Relaxed structures: P-4m2 AlInP2(001) [zincblende (100)] on Cmc21 Ca3Ti2O7(100)

2 cells of AlInP2(001) on 1 of Ca3Ti2O7(100), with [110] along [010]; the film is strained by −3.9% and −4.5% in the plane and +4.4% along its normal. The learned potential PET-MAD placed the film on the substrate, for up to three pairs of terminations. DFT then relaxed up to 6 Å on each side of the interface, with the rest of the substrate held and the rest of the film rigid, and the same atoms of each slab alone.

The interface (8 Al, 12 Ca, 8 In, 28 O, 16 P and 8 Ti atoms), relaxed in r2SCAN+rVV10:
80
Lattice="5.3996 0 0 0 5.4357 0 0 0 56" pbc="T T F"
O 3.705 0.065 7.473
O 1.698 2.784 7.472
Ca 1.457 0.459 7.684
Ca 3.951 3.181 7.684
O 5.151 1.801 9.095
O 0.252 4.52 9.096
Ti 4.054 0.261 9.328
Ti 1.35 2.978 9.326
O 2.455 1.294 9.629
O 2.946 4.013 9.63
Ca 1.363 0.009 11.291
O 4.432 0.291 11.276
Ca 4.04 2.73 11.291
O 0.969 3.008 11.276
O 2.491 1.343 12.9
O 2.909 4.061 12.9
Ti 4.052 0.228 13.195
Ti 1.348 2.946 13.195
O 5.189 1.768 13.433
O 0.211 4.486 13.433
Ca 1.393 0.407 14.907
Ca 4.006 3.125 14.907
O 3.713 0.103 15.101
O 1.687 2.821 15.101
O 1.013 0.103 17.134
O 4.387 2.821 17.134
Ca 4.093 0.407 17.328
Ca 1.306 3.125 17.328
O 2.489 1.768 18.802
O 2.911 4.486 18.802
Ti 1.352 0.228 19.04
Ti 4.048 2.946 19.04
O 5.191 1.343 19.335
O 0.209 4.061 19.335
Ca 4.067 5.412 20.943
O 1.748 0.286 20.977
Ca 1.343 2.743 20.965
O 3.668 3.009 20.951
O 5.153 1.28 22.546
O 0.228 4.048 22.613
Ti 1.319 0.27 22.849
Ti 4.066 2.953 22.941
O 2.441 1.785 23.154
O 2.901 4.481 23.169
Ca 3.986 0.426 24.595
Ca 1.325 3.235 24.634
O 4.489 2.696 24.703
O 0.998 0.137 24.836
In 0.696 0.828 26.863
P 2.046 2.719 27.511
P 4.177 4.942 27.516
Al 3.17 1.125 28.936
Al 0.381 3.769 28.896
P 1.735 5.193 30.235
P 4.488 2.45 30.326
In 0.433 1.078 31.908
In 3.09 3.84 31.873
P 1.762 2.459 33.502
P 4.462 5.177 33.502
Al 3.112 1.098 34.861
Al 0.412 3.816 34.861
P 4.458 2.46 36.218
P 1.758 5.178 36.218
In 0.41 1.102 37.83
In 3.11 3.82 37.83
P 1.762 2.459 39.441
P 4.462 5.177 39.441
Al 3.112 1.098 40.8
Al 0.412 3.816 40.8
P 4.458 2.46 42.157
P 1.758 5.178 42.157
In 0.41 1.102 43.769
In 3.11 3.82 43.769
P 1.778 2.473 45.376
P 4.447 5.163 45.374
Al 3.115 1.099 46.759
Al 0.411 3.82 46.754
P 1.462 0.039 48.168
P 4.759 2.168 48.169
In 3.102 3.813 48.557

The strained slab of P-4m2 AlInP2(001) [zincblende (100)] alone (8 Al, 8 In and 16 P atoms), relaxed in r2SCAN+rVV10:
32
Lattice="5.3996 0 0 0 5.4357 0 0 0 34.56" pbc="T T F"
In 0.432 1.068 6.519
P 2.074 2.715 6.943
P 4.189 4.858 6.944
Al 3.132 1.069 8.366
Al 0.432 3.787 8.361
P 4.498 2.413 9.735
P 1.767 5.159 9.735
In 3.132 3.785 11.333
In 0.432 1.067 11.359
P 1.784 2.423 12.957
P 4.484 5.141 12.957
Al 3.134 1.062 14.316
Al 0.434 3.78 14.316
P 4.48 2.424 15.674
P 1.78 5.142 15.674
In 0.433 1.066 17.286
In 3.132 3.784 17.286
P 1.784 2.423 18.896
P 4.484 5.141 18.896
Al 3.134 1.062 20.256
Al 0.434 3.78 20.256
P 4.48 2.424 21.613
P 1.78 5.142 21.613
In 0.433 1.066 23.225
In 3.132 3.784 23.225
P 1.801 2.437 24.832
P 4.469 5.127 24.829
Al 3.137 1.063 26.215
Al 0.434 3.784 26.21
P 1.485 0.003 27.624
P 4.782 2.131 27.625
In 3.124 3.776 28.012
